Relaxed structures: P42/mnm Ti2N(110) on P21/c La2SiO5(100)

5 cells of Ti2N(110) on 2 of La2SiO5(100), with [1-10] along [001]; the film is strained by +0.5% and −0.8% in the plane and +0.3% along its normal. The learned potential PET-MAD placed the film on the substrate, for up to three pairs of terminations. DFT then relaxed up to 6 Å on each side of the interface, with the rest of the substrate held and the rest of the film rigid, and the same atoms of each slab alone.

The strained slab of P42/mnm Ti2N(110) alone (40 N and 80 Ti atoms), relaxed in r2SCAN+rVV10:
120
Lattice="7.0117 0 0 0 15.003 0 0 0 25.6" pbc="T T F"
Ti 4.584 0.731 6.599
Ti 4.581 3.723 6.6
Ti 4.596 6.726 6.599
Ti 4.574 9.727 6.599
Ti 4.582 12.726 6.599
Ti 1.104 0.726 7.1
Ti 1.103 3.726 7.1
Ti 1.106 6.727 7.1
Ti 1.102 9.727 7.1
Ti 1.103 12.728 7.1
N 1.095 2.226 8.414
N 1.095 5.226 8.414
N 1.095 8.227 8.414
N 1.096 11.227 8.414
N 1.096 14.228 8.414
Ti 3.167 2.226 8.502
Ti 6.035 2.225 8.49
Ti 3.167 5.227 8.499
Ti 6.035 5.225 8.491
Ti 3.167 8.225 8.5
Ti 6.035 8.229 8.49
Ti 3.167 11.228 8.502
Ti 6.035 11.227 8.488
Ti 3.167 14.229 8.5
Ti 6.035 14.228 8.488
N 4.603 0.725 8.556
N 4.603 3.726 8.556
N 4.604 6.726 8.555
N 4.602 9.727 8.556
N 4.602 12.728 8.555
Ti 1.094 0.725 9.895
Ti 1.094 3.726 9.895
Ti 1.094 6.726 9.895
Ti 1.094 9.727 9.895
Ti 1.094 12.728 9.895
Ti 4.608 0.726 10.571
Ti 4.607 3.726 10.571
Ti 4.608 6.727 10.571
Ti 4.607 9.727 10.571
Ti 4.608 12.728 10.571
N 1.099 0.725 11.976
Ti 2.521 2.231 11.976
N 4.604 2.226 11.974
Ti 6.687 2.221 11.976
N 1.099 3.726 11.976
Ti 2.521 5.231 11.976
N 4.604 5.227 11.974
Ti 6.687 5.221 11.976
N 1.099 6.726 11.976
Ti 2.521 8.232 11.976
N 4.604 8.227 11.974
Ti 6.687 8.222 11.976
N 1.099 9.727 11.976
Ti 2.521 11.232 11.976
N 4.604 11.228 11.974
Ti 6.687 11.222 11.976
N 1.099 12.728 11.976
Ti 2.521 14.233 11.976
N 4.604 14.229 11.974
Ti 6.687 14.223 11.976
Ti 4.606 0.724 13.398
Ti 4.606 3.724 13.398
Ti 4.606 6.725 13.398
Ti 4.606 9.726 13.398
Ti 4.606 12.726 13.398
Ti 1.101 0.724 14.054
Ti 1.101 3.724 14.054
Ti 1.101 6.725 14.054
Ti 1.101 9.725 14.054
Ti 1.101 12.726 14.054
N 1.099 2.224 15.441
Ti 3.179 2.224 15.447
Ti 6.031 2.224 15.447
N 1.099 5.225 15.441
Ti 3.179 5.224 15.447
Ti 6.031 5.224 15.447
N 1.099 8.225 15.441
Ti 3.179 8.225 15.447
Ti 6.031 8.225 15.447
N 1.099 11.226 15.441
Ti 3.179 11.226 15.447
Ti 6.031 11.226 15.447
N 1.099 14.227 15.441
Ti 3.179 14.226 15.447
Ti 6.031 14.226 15.447
N 4.605 0.724 15.472
N 4.605 3.725 15.472
N 4.605 6.726 15.472
N 4.605 9.726 15.472
N 4.605 12.727 15.472
Ti 1.099 0.723 16.864
Ti 1.099 3.724 16.864
Ti 1.099 6.724 16.864
Ti 1.099 9.725 16.864
Ti 1.099 12.725 16.864
Ti 4.612 0.723 17.559
Ti 4.612 3.724 17.559
Ti 4.612 6.724 17.559
Ti 4.612 9.725 17.559
Ti 4.612 12.726 17.559
Ti 2.526 2.222 18.807
N 4.608 2.221 18.828
Ti 6.692 2.223 18.812
Ti 2.526 5.223 18.807
N 4.608 5.222 18.828
Ti 6.692 5.224 18.812
Ti 2.526 8.223 18.807
N 4.608 8.223 18.828
Ti 6.692 8.225 18.812
Ti 2.526 11.224 18.807
N 4.608 11.223 18.828
Ti 6.692 11.225 18.812
Ti 2.526 14.225 18.807
N 4.608 14.224 18.828
Ti 6.692 14.226 18.812
N 1.103 0.722 19.027
N 1.103 3.723 19.027
N 1.103 6.723 19.027
N 1.103 9.724 19.027
N 1.103 12.724 19.027

The interface (48 La, 40 N, 120 O, 24 Si and 80 Ti atoms), relaxed in r2SCAN+rVV10:
312
Lattice="7.0117 0 0 0 15.003 0 0 0 53.76" pbc="T T F"
O 5.381 4.184 7.31
La 3.077 4.416 7.329
La 6.583 6.833 7.327
O 1.875 7.061 7.308
O 5.381 11.686 7.31
La 3.077 11.918 7.329
La 6.583 14.335 7.327
O 1.875 14.562 7.308
O 6.694 1.685 7.361
O 3.188 2.057 7.351
O 6.694 9.187 7.361
O 3.188 9.559 7.351
Si 2.995 0.573 7.94
Si 6.502 3.172 7.945
Si 2.995 8.075 7.94
Si 6.502 10.673 7.945
O 0.812 4.177 7.977
O 4.316 7.069 7.977
O 0.812 11.678 7.977
O 4.316 14.571 7.977
O 2.751 0.82 9.583
O 6.256 2.931 9.588
O 3.131 4.634 9.58
O 6.638 6.611 9.579
O 2.751 8.322 9.583
O 6.256 10.433 9.588
O 3.131 12.136 9.58
O 6.638 14.112 9.579
La 0.793 4.695 10.463
La 4.298 6.557 10.462
La 0.793 12.196 10.463
La 4.298 14.059 10.462
La 0.518 1.007 10.706
La 4.025 2.742 10.71
La 0.518 8.509 10.706
La 4.025 10.243 10.71
O 5.261 0.927 11.591
O 1.755 2.817 11.593
O 5.261 8.428 11.591
O 1.755 10.319 11.593
O 5.526 4.762 11.661
O 2.02 6.491 11.661
O 5.526 12.263 11.661
O 2.02 13.992 11.661
O 0.614 0.531 13.173
O 4.12 3.22 13.173
Si 5.333 4.335 13.224
Si 1.827 6.917 13.224
O 0.614 8.032 13.173
O 4.12 10.722 13.173
Si 5.333 11.837 13.224
Si 1.827 14.418 13.224
O 3.093 0.281 13.802
O 6.598 3.47 13.802
O 3.093 7.782 13.802
O 6.598 10.972 13.802
La 5.428 1.155 14.02
La 1.922 2.596 14.02
La 5.428 8.656 14.02
La 1.922 10.098 14.02
O 1.589 5.646 14.179
O 5.095 5.607 14.179
O 1.589 13.147 14.179
O 5.095 13.108 14.179
O 0.286 1.856 15.81
O 3.792 1.895 15.81
O 0.286 9.357 15.81
O 3.792 9.396 15.81
La 6.964 4.905 15.969
La 3.458 6.347 15.969
La 6.964 12.407 15.969
La 3.458 13.848 15.969
O 2.288 4.032 16.187
O 5.793 7.221 16.187
O 2.288 11.533 16.187
O 5.793 14.722 16.187
Si 0.047 0.585 16.765
Si 3.553 3.166 16.765
O 4.766 4.281 16.816
O 1.26 6.971 16.816
Si 0.047 8.086 16.765
Si 3.553 10.668 16.765
O 4.766 11.783 16.816
O 1.26 14.472 16.816
O 6.862 0.994 18.341
O 3.356 2.757 18.341
O 6.862 8.495 18.341
O 3.356 10.259 18.341
O 0.116 4.699 18.397
O 3.622 6.553 18.397
O 0.116 12.201 18.397
O 3.622 14.055 18.397
La 4.862 4.686 19.29
La 1.357 6.566 19.29
La 4.862 12.187 19.29
La 1.357 14.068 19.29
La 4.567 0.935 19.493
La 1.062 2.816 19.493
La 4.567 8.437 19.493
La 1.062 10.317 19.493
O 2.303 0.948 20.385
O 5.808 2.802 20.385
O 2.568 4.744 20.441
O 6.074 6.508 20.441
O 2.303 8.45 20.385
O 5.808 10.304 20.385
O 2.568 12.246 20.441
O 6.074 14.009 20.441
O 4.664 0.531 21.967
O 1.158 3.22 21.967
Si 2.371 4.335 22.018
Si 5.877 6.917 22.018
O 4.664 8.032 21.967
O 1.158 10.722 21.967
Si 2.371 11.837 22.018
Si 5.877 14.418 22.018
O 0.131 0.281 22.596
O 3.637 3.47 22.596
O 0.131 7.782 22.596
O 3.637 10.972 22.596
La 2.466 1.155 22.813
La 5.972 2.596 22.813
La 2.466 8.656 22.813
La 5.972 10.098 22.813
O 2.132 5.607 22.973
O 5.638 5.646 22.973
O 2.132 13.108 22.973
O 5.638 13.147 22.973
O 0.83 1.895 24.604
O 4.335 1.856 24.604
O 0.83 9.396 24.604
O 4.335 9.357 24.604
La 4.002 4.905 24.763
La 0.496 6.347 24.763
La 4.002 12.407 24.763
La 0.496 13.848 24.763
O 6.337 4.032 24.981
O 2.831 7.221 24.981
O 6.337 11.533 24.981
O 2.831 14.722 24.981
Si 4.097 0.585 25.559
Si 0.591 3.166 25.559
O 1.804 4.281 25.61
O 5.31 6.971 25.61
Si 4.097 8.086 25.559
Si 0.591 10.668 25.559
O 1.804 11.783 25.61
O 5.31 14.472 25.61
O 0.422 2.726 27.126
O 0.395 10.258 27.137
O 0.651 14.2 27.136
O 3.893 0.967 27.158
O 4.199 4.721 27.215
O 0.675 6.668 27.228
O 3.865 8.457 27.156
O 4.172 12.311 27.247
La 1.892 4.731 28.02
La 1.84 12.258 28.021
La 5.458 6.553 28.099
La 5.523 14.101 28.051
La 5.146 2.798 28.314
La 5.081 10.344 28.313
La 1.661 1.022 28.457
La 1.569 8.538 28.486
O 6.699 4.614 29.072
O 6.319 8.468 29.125
O 2.817 10.488 29.134
O 6.456 0.935 29.215
O 6.632 12.232 29.216
O 2.906 3.012 29.288
O 2 13.934 29.648
O 2.685 6.217 29.766
O 3.854 0.285 30.611
Si 6.457 4.513 30.697
O 3.673 8.398 30.715
O 5.517 3.159 30.822
O 5.36 10.8 30.806
Si 6.588 11.901 30.834
O 5.477 5.785 30.989
Si 2.626 7.22 31.057
Si 2.555 14.457 31.084
O 1.181 7.947 31.193
La 3.415 4.178 31.419
O 0.809 11.009 31.417
O 0.866 4.361 31.456
La 5.857 8.196 31.521
La 3.187 10.853 31.547
La 5.869 0.718 31.558
O 6.48 13.248 31.724
O 1.416 0.466 31.773
O 2.701 13.239 32.149
O 2.759 6.408 32.468
Ti 0.981 13.939 33.349
Ti 1.217 1.788 33.426
Ti 1.057 4.784 33.416
Ti 1.257 7.866 33.415
Ti 0.899 10.716 33.431
N 4.613 4.806 34.599
N 4.604 7.846 34.593
N 4.548 10.873 34.595
N 1.018 12.321 34.608
N 4.613 1.829 34.688
N 1.118 6.342 34.716
Ti 3.235 6.322 34.717
Ti 5.994 6.321 34.749
N 4.561 13.884 34.683
N 1.134 0.321 34.772
Ti 6.012 0.352 34.847
N 1.079 3.334 34.75
Ti 3.197 3.32 34.757
Ti 5.987 3.329 34.764
N 1.067 9.31 34.816
Ti 3.177 9.358 34.753
Ti 5.959 9.356 34.768
Ti 3.151 12.364 34.764
Ti 5.92 12.369 34.828
Ti 3.234 0.376 34.878
Ti 1.109 4.849 36.149
Ti 1.074 13.813 36.129
Ti 1.091 1.844 36.156
Ti 1.092 7.819 36.164
Ti 1.065 10.859 36.154
Ti 4.595 1.84 36.843
Ti 4.588 4.848 36.798
Ti 4.592 7.832 36.786
Ti 4.557 10.857 36.796
Ti 4.564 13.832 36.823
Ti 2.503 0.336 38.217
N 4.588 0.34 38.234
Ti 6.668 0.337 38.209
N 1.079 1.838 38.223
Ti 2.507 3.34 38.222
N 4.585 3.349 38.222
Ti 6.67 3.344 38.218
N 1.084 4.84 38.216
Ti 2.508 6.34 38.22
N 4.588 6.342 38.207
Ti 6.669 6.338 38.209
N 1.077 7.841 38.226
Ti 2.503 9.344 38.212
N 4.579 9.34 38.204
Ti 6.659 9.34 38.207
N 1.072 10.842 38.217
Ti 2.495 12.345 38.208
N 4.574 12.336 38.228
Ti 6.659 12.341 38.206
N 1.072 13.844 38.21
Ti 4.583 1.841 39.633
Ti 4.583 4.841 39.633
Ti 4.583 7.842 39.633
Ti 4.583 10.842 39.633
Ti 4.583 13.843 39.633
Ti 1.078 1.84 40.288
Ti 1.078 4.841 40.288
Ti 1.078 7.842 40.288
Ti 1.078 10.842 40.288
Ti 1.078 13.843 40.288
N 1.077 0.34 41.685
Ti 3.162 0.341 41.694
Ti 6.005 0.34 41.696
N 4.583 1.841 41.699
N 1.077 3.341 41.685
Ti 3.162 3.341 41.694
Ti 6.005 3.341 41.696
N 4.583 4.842 41.699
N 1.077 6.341 41.685
Ti 3.162 6.342 41.694
Ti 6.005 6.341 41.696
N 4.583 7.843 41.699
N 1.077 9.342 41.685
Ti 3.162 9.342 41.694
Ti 6.005 9.342 41.696
N 4.583 10.843 41.699
N 1.077 12.342 41.685
Ti 3.162 12.343 41.694
Ti 6.005 12.342 41.696
N 4.583 13.844 41.699
Ti 1.078 1.839 43.094
Ti 1.078 4.839 43.094
Ti 1.078 7.84 43.094
Ti 1.078 10.841 43.094
Ti 1.078 13.841 43.094
Ti 4.583 1.839 43.771
Ti 4.583 4.839 43.771
Ti 4.583 7.84 43.771
Ti 4.583 10.84 43.771
Ti 4.583 13.841 43.771
Ti 2.473 0.337 45.13
Ti 6.694 0.337 45.128
Ti 2.473 3.337 45.13
Ti 6.694 3.337 45.128
Ti 2.473 6.338 45.13
Ti 6.694 6.338 45.128
Ti 2.473 9.338 45.13
Ti 6.694 9.338 45.128
Ti 2.473 12.339 45.13
Ti 6.694 12.339 45.128
N 4.583 0.338 45.21
N 1.075 1.838 45.225
N 4.583 3.338 45.21
N 1.075 4.838 45.225
N 4.583 6.339 45.21
N 1.075 7.839 45.225
N 4.583 9.34 45.21
N 1.075 10.84 45.225
N 4.583 12.34 45.21
N 1.075 13.84 45.225
Ti 4.573 1.838 46.506
Ti 4.573 4.838 46.506
Ti 4.573 7.839 46.506
Ti 4.573 10.839 46.506
Ti 4.573 13.84 46.506

The strained slab of P42/mnm Ti2N(110) alone (40 N and 80 Ti atoms), relaxed in r2SCAN+rVV10:
120
Lattice="7.0117 0 0 0 15.003 0 0 0 26.88" pbc="T T F"
Ti 1.034 1.898 6.936
Ti 1.034 4.899 6.936
Ti 1.034 7.9 6.936
Ti 1.034 10.9 6.936
Ti 1.034 13.901 6.936
N 1.034 0.398 8.229
Ti 3.155 0.398 8.219
Ti 5.925 0.398 8.22
N 4.54 1.899 8.164
N 1.034 3.399 8.229
Ti 3.155 3.399 8.219
Ti 5.925 3.399 8.22
N 4.54 4.899 8.164
N 1.034 6.399 8.229
Ti 3.155 6.399 8.219
Ti 5.925 6.399 8.22
N 4.54 7.9 8.164
N 1.034 9.4 8.229
Ti 3.155 9.4 8.219
Ti 5.925 9.4 8.22
N 4.54 10.9 8.164
N 1.034 12.401 8.229
Ti 3.155 12.401 8.219
Ti 5.925 12.401 8.22
N 4.54 13.901 8.164
Ti 1.035 1.899 9.636
Ti 1.035 4.899 9.636
Ti 1.035 7.9 9.636
Ti 1.035 10.9 9.636
Ti 1.035 13.901 9.636
Ti 4.539 1.899 10.303
Ti 4.539 4.899 10.303
Ti 4.539 7.9 10.303
Ti 4.539 10.9 10.303
Ti 4.539 13.901 10.303
Ti 2.46 0.398 11.7
N 4.54 0.398 11.7
Ti 6.62 0.398 11.699
N 1.034 1.899 11.703
Ti 2.46 3.399 11.7
N 4.54 3.399 11.7
Ti 6.62 3.399 11.699
N 1.034 4.899 11.703
Ti 2.46 6.4 11.7
N 4.54 6.4 11.7
Ti 6.62 6.4 11.699
N 1.034 7.9 11.703
Ti 2.46 9.4 11.7
N 4.54 9.4 11.7
Ti 6.62 9.4 11.699
N 1.034 10.9 11.703
Ti 2.46 12.401 11.7
N 4.54 12.401 11.7
Ti 6.62 12.401 11.699
N 1.034 13.901 11.703
Ti 4.54 1.899 13.116
Ti 4.54 4.899 13.116
Ti 4.54 7.9 13.116
Ti 4.54 10.901 13.116
Ti 4.54 13.901 13.116
Ti 1.034 1.899 13.771
Ti 1.034 4.899 13.771
Ti 1.034 7.9 13.771
Ti 1.034 10.9 13.771
Ti 1.034 13.901 13.771
N 1.034 0.398 15.168
Ti 3.118 0.399 15.177
Ti 5.961 0.398 15.179
N 4.54 1.9 15.181
N 1.034 3.399 15.168
Ti 3.118 3.399 15.177
Ti 5.961 3.399 15.179
N 4.54 4.9 15.181
N 1.034 6.399 15.168
Ti 3.118 6.4 15.177
Ti 5.961 6.4 15.179
N 4.54 7.901 15.181
N 1.034 9.4 15.168
Ti 3.118 9.401 15.177
Ti 5.961 9.4 15.179
N 4.54 10.901 15.181
N 1.034 12.401 15.168
Ti 3.118 12.401 15.177
Ti 5.961 12.401 15.179
N 4.54 13.902 15.181
Ti 1.034 1.897 16.577
Ti 1.034 4.898 16.577
Ti 1.034 7.898 16.577
Ti 1.034 10.899 16.577
Ti 1.034 13.899 16.577
Ti 4.539 1.897 17.254
Ti 4.539 4.897 17.254
Ti 4.539 7.898 17.254
Ti 4.539 10.899 17.254
Ti 4.539 13.899 17.254
Ti 2.429 0.395 18.613
Ti 6.65 0.395 18.611
Ti 2.429 3.396 18.613
Ti 6.65 3.396 18.611
Ti 2.429 6.396 18.613
Ti 6.65 6.396 18.611
Ti 2.429 9.397 18.613
Ti 6.65 9.397 18.611
Ti 2.429 12.397 18.613
Ti 6.65 12.397 18.611
N 4.539 0.396 18.693
N 1.031 1.896 18.707
N 4.539 3.397 18.693
N 1.031 4.897 18.707
N 4.539 6.397 18.693
N 1.031 7.897 18.707
N 4.539 9.398 18.693
N 1.031 10.898 18.707
N 4.539 12.399 18.693
N 1.031 13.899 18.707
Ti 4.529 1.896 19.989
Ti 4.529 4.897 19.989
Ti 4.529 7.897 19.989
Ti 4.529 10.898 19.989
Ti 4.529 13.898 19.989

The interface (48 La, 40 N, 120 O, 24 Si and 80 Ti atoms), relaxed in r2SCAN+rVV10:
312
Lattice="7.0117 0 0 0 15.003 0 0 0 53.76" pbc="T T F"
O 6.694 1.685 7.435
O 3.188 2.057 7.425
O 5.381 4.184 7.385
La 3.077 4.416 7.404
La 6.583 6.833 7.402
O 1.875 7.061 7.383
O 6.694 9.187 7.435
O 3.188 9.559 7.425
O 5.381 11.686 7.385
La 3.077 11.918 7.404
La 6.583 14.335 7.402
O 1.875 14.562 7.383
Si 2.995 0.573 8.015
Si 6.502 3.172 8.02
Si 2.995 8.075 8.015
Si 6.502 10.673 8.02
O 0.812 4.177 8.052
O 4.316 7.069 8.052
O 0.812 11.678 8.052
O 4.316 14.571 8.052
O 2.751 0.82 9.658
O 6.256 2.931 9.663
O 3.131 4.634 9.655
O 6.638 6.611 9.654
O 2.751 8.322 9.658
O 6.256 10.433 9.663
O 3.131 12.136 9.655
O 6.638 14.112 9.654
La 0.793 4.695 10.538
La 4.298 6.557 10.537
La 0.793 12.196 10.538
La 4.298 14.059 10.537
La 0.518 1.007 10.781
La 4.025 2.742 10.785
La 0.518 8.509 10.781
La 4.025 10.243 10.785
O 5.261 0.927 11.666
O 1.755 2.817 11.668
O 5.526 4.762 11.736
O 2.02 6.491 11.735
O 5.261 8.428 11.666
O 1.755 10.319 11.668
O 5.526 12.263 11.736
O 2.02 13.992 11.735
O 0.614 0.531 13.248
O 4.12 3.22 13.248
O 0.614 8.032 13.248
O 4.12 10.722 13.248
Si 5.333 4.335 13.299
Si 1.827 6.917 13.299
Si 5.333 11.837 13.299
Si 1.827 14.418 13.299
O 3.093 0.281 13.877
O 6.598 3.47 13.877
O 3.093 7.782 13.877
O 6.598 10.972 13.877
La 5.428 1.155 14.094
La 1.922 2.596 14.094
La 5.428 8.656 14.094
La 1.922 10.098 14.094
O 1.589 5.646 14.254
O 5.095 5.607 14.254
O 1.589 13.147 14.254
O 5.095 13.108 14.254
O 0.286 1.856 15.885
O 3.792 1.895 15.885
O 0.286 9.357 15.885
O 3.792 9.396 15.885
La 6.964 4.905 16.044
La 3.458 6.347 16.044
La 6.964 12.407 16.044
La 3.458 13.848 16.044
O 2.288 4.032 16.262
O 5.793 7.221 16.262
O 2.288 11.533 16.262
O 5.793 14.722 16.262
Si 0.047 0.585 16.84
Si 3.553 3.166 16.84
Si 0.047 8.086 16.84
Si 3.553 10.668 16.84
O 4.766 4.281 16.891
O 1.26 6.971 16.891
O 4.766 11.783 16.891
O 1.26 14.472 16.891
O 6.862 0.994 18.416
O 3.356 2.757 18.416
O 6.862 8.495 18.416
O 3.356 10.259 18.416
O 0.116 4.699 18.472
O 3.622 6.553 18.472
O 0.116 12.201 18.472
O 3.622 14.055 18.472
La 4.862 4.686 19.365
La 1.357 6.566 19.365
La 4.862 12.187 19.365
La 1.357 14.068 19.365
La 4.567 0.935 19.567
La 1.062 2.816 19.567
La 4.567 8.437 19.567
La 1.062 10.317 19.567
O 2.303 0.948 20.46
O 5.808 2.802 20.46
O 2.568 4.744 20.516
O 6.074 6.508 20.516
O 2.303 8.45 20.46
O 5.808 10.304 20.46
O 2.568 12.246 20.516
O 6.074 14.009 20.516
O 4.664 0.531 22.041
O 1.158 3.22 22.041
O 4.664 8.032 22.041
O 1.158 10.722 22.041
Si 2.371 4.335 22.093
Si 5.877 6.917 22.093
Si 2.371 11.837 22.093
Si 5.877 14.418 22.093
O 0.131 0.281 22.671
O 3.637 3.47 22.671
O 0.131 7.782 22.671
O 3.637 10.972 22.671
La 2.466 1.155 22.888
La 5.972 2.596 22.888
La 2.466 8.656 22.888
La 5.972 10.098 22.888
O 2.132 5.607 23.048
O 5.638 5.646 23.048
O 2.132 13.108 23.048
O 5.638 13.147 23.048
O 0.83 1.895 24.678
O 4.335 1.856 24.678
O 0.83 9.396 24.678
O 4.335 9.357 24.678
La 4.002 4.905 24.838
La 0.496 6.347 24.838
La 4.002 12.407 24.838
La 0.496 13.848 24.838
O 6.337 4.032 25.056
O 2.831 7.221 25.056
O 6.337 11.533 25.056
O 2.831 14.722 25.056
Si 4.097 0.585 25.633
Si 0.591 3.166 25.633
Si 4.097 8.086 25.633
Si 0.591 10.668 25.633
O 1.804 4.281 25.685
O 5.31 6.971 25.685
O 1.804 11.783 25.685
O 5.31 14.472 25.685
O 3.89 1.006 27.19
O 0.385 2.776 27.209
O 3.928 8.504 27.202
O 0.364 10.254 27.215
O 4.143 4.699 27.294
O 0.645 6.525 27.303
O 4.164 12.13 27.301
O 0.678 14.016 27.282
La 5.396 6.517 28.102
La 5.412 13.971 28.069
La 1.893 4.715 28.238
La 1.633 8.441 28.327
La 1.904 12.231 28.285
La 1.63 0.936 28.378
La 5.07 2.789 28.362
La 5.09 10.32 28.506
O 6.283 0.89 29.102
O 2.789 10.239 29.213
O 2.743 2.818 29.254
O 3.296 6.79 29.298
O 6.265 8.372 29.347
O 3.289 14.25 29.276
O 6.669 4.443 29.469
O 6.631 12.1 29.462
Si 2.733 14.155 30.845
O 1.602 0.353 30.852
O 4.998 3.086 30.89
Si 2.888 6.87 30.901
O 1.65 7.964 30.851
O 2.216 12.626 30.897
Si 6.354 4.007 31.034
O 4.903 11.108 31.049
Si 6.356 11.884 31.089
O 2.527 5.341 31.227
La 6.194 0.615 31.361
La 6.415 8.033 31.588
La 2.66 10.4 31.597
La 2.663 3.075 31.693
O 0.328 2.89 31.781
O 4.025 7.628 31.834
O 0.267 10.709 31.832
O 6.616 13.323 31.816
O 6.455 5.376 31.883
O 3.935 14.541 31.895
N 5.765 0.433 33.903
Ti 0.042 4.994 33.859
N 5.649 9.384 33.94
Ti 0.113 10.877 33.931
Ti 0.071 13.825 33.928
Ti 4.211 13.961 33.855
N 2.264 1.935 34.018
N 5.614 3.483 34.004
Ti 4.154 7.905 33.991
N 2.17 10.922 34.041
N 5.602 12.386 34.025
Ti 0.159 2.022 34.062
N 2.118 4.899 34.114
N 5.636 6.48 34.071
N 2.129 7.926 34.136
Ti 4.33 1.931 34.249
Ti 4.259 4.953 34.226
N 2.144 13.913 34.175
Ti 4.319 10.903 34.272
Ti 0.051 7.936 34.391
Ti 2.164 0.444 35.361
Ti 2.142 3.428 35.393
Ti 2.135 6.404 35.403
Ti 2.168 9.45 35.402
Ti 2.144 12.389 35.381
Ti 5.732 0.414 36.06
Ti 5.754 3.437 36.118
Ti 5.672 6.421 36.141
Ti 5.68 9.433 36.118
Ti 5.728 12.428 36.095
N 2.201 0.418 37.493
Ti 0.779 1.913 37.514
Ti 3.624 1.923 37.488
N 5.715 1.914 37.509
N 2.197 3.42 37.507
Ti 3.617 4.918 37.501
N 5.708 4.921 37.545
N 2.184 6.425 37.517
Ti 0.75 7.925 37.532
Ti 3.597 7.921 37.527
N 5.666 7.932 37.548
N 2.187 9.425 37.509
Ti 0.773 10.927 37.532
Ti 3.615 10.936 37.5
N 5.713 10.93 37.53
N 2.191 12.434 37.506
Ti 0.763 13.929 37.548
Ti 3.622 13.925 37.517
N 5.696 13.929 37.516
Ti 0.769 4.929 37.561
Ti 5.697 0.423 38.935
Ti 5.697 3.424 38.935
Ti 5.697 6.425 38.935
Ti 5.697 9.425 38.935
Ti 5.697 12.426 38.935
Ti 2.192 0.423 39.59
Ti 2.192 3.424 39.59
Ti 2.192 6.424 39.59
Ti 2.192 9.425 39.59
Ti 2.192 12.425 39.59
N 5.696 0.425 41.012
Ti 0.107 1.93 41.012
N 2.189 1.926 41.01
Ti 4.273 1.92 41.012
N 5.696 3.425 41.012
Ti 0.107 4.931 41.012
N 2.189 4.926 41.01
Ti 4.273 4.921 41.012
N 5.696 6.426 41.012
Ti 0.107 7.931 41.012
N 2.189 7.927 41.01
Ti 4.273 7.921 41.012
N 5.696 9.427 41.012
Ti 0.107 10.932 41.012
N 2.189 10.927 41.01
Ti 4.273 10.922 41.012
N 5.696 12.427 41.012
Ti 0.107 13.932 41.012
N 2.189 13.928 41.01
Ti 4.273 13.922 41.012
Ti 2.192 0.424 42.398
Ti 2.192 3.425 42.398
Ti 2.192 6.426 42.398
Ti 2.192 9.426 42.398
Ti 2.192 12.427 42.398
Ti 5.697 0.423 43.089
Ti 5.697 3.424 43.089
Ti 5.697 6.425 43.089
Ti 5.697 9.425 43.089
Ti 5.697 12.426 43.089
N 2.191 0.423 44.424
Ti 0.765 1.923 44.447
Ti 3.616 1.922 44.449
N 2.191 3.424 44.424
Ti 0.765 4.924 44.447
Ti 3.616 4.923 44.449
N 2.191 6.425 44.424
Ti 0.765 7.924 44.447
Ti 3.616 7.923 44.449
N 2.191 9.425 44.424
Ti 0.765 10.925 44.447
Ti 3.616 10.924 44.449
N 2.191 12.426 44.424
Ti 0.765 13.926 44.447
Ti 3.616 13.925 44.449
N 5.697 1.924 44.575
N 5.697 4.925 44.575
N 5.697 7.925 44.575
N 5.697 10.926 44.575
N 5.697 13.926 44.575
Ti 5.696 0.423 45.892
Ti 5.696 3.424 45.892
Ti 5.696 6.425 45.892
Ti 5.696 9.425 45.892
Ti 5.696 12.426 45.892
Ti 2.182 0.42 46.414
Ti 2.182 3.421 46.414
Ti 2.182 6.421 46.414
Ti 2.182 9.422 46.414
Ti 2.182 12.422 46.414
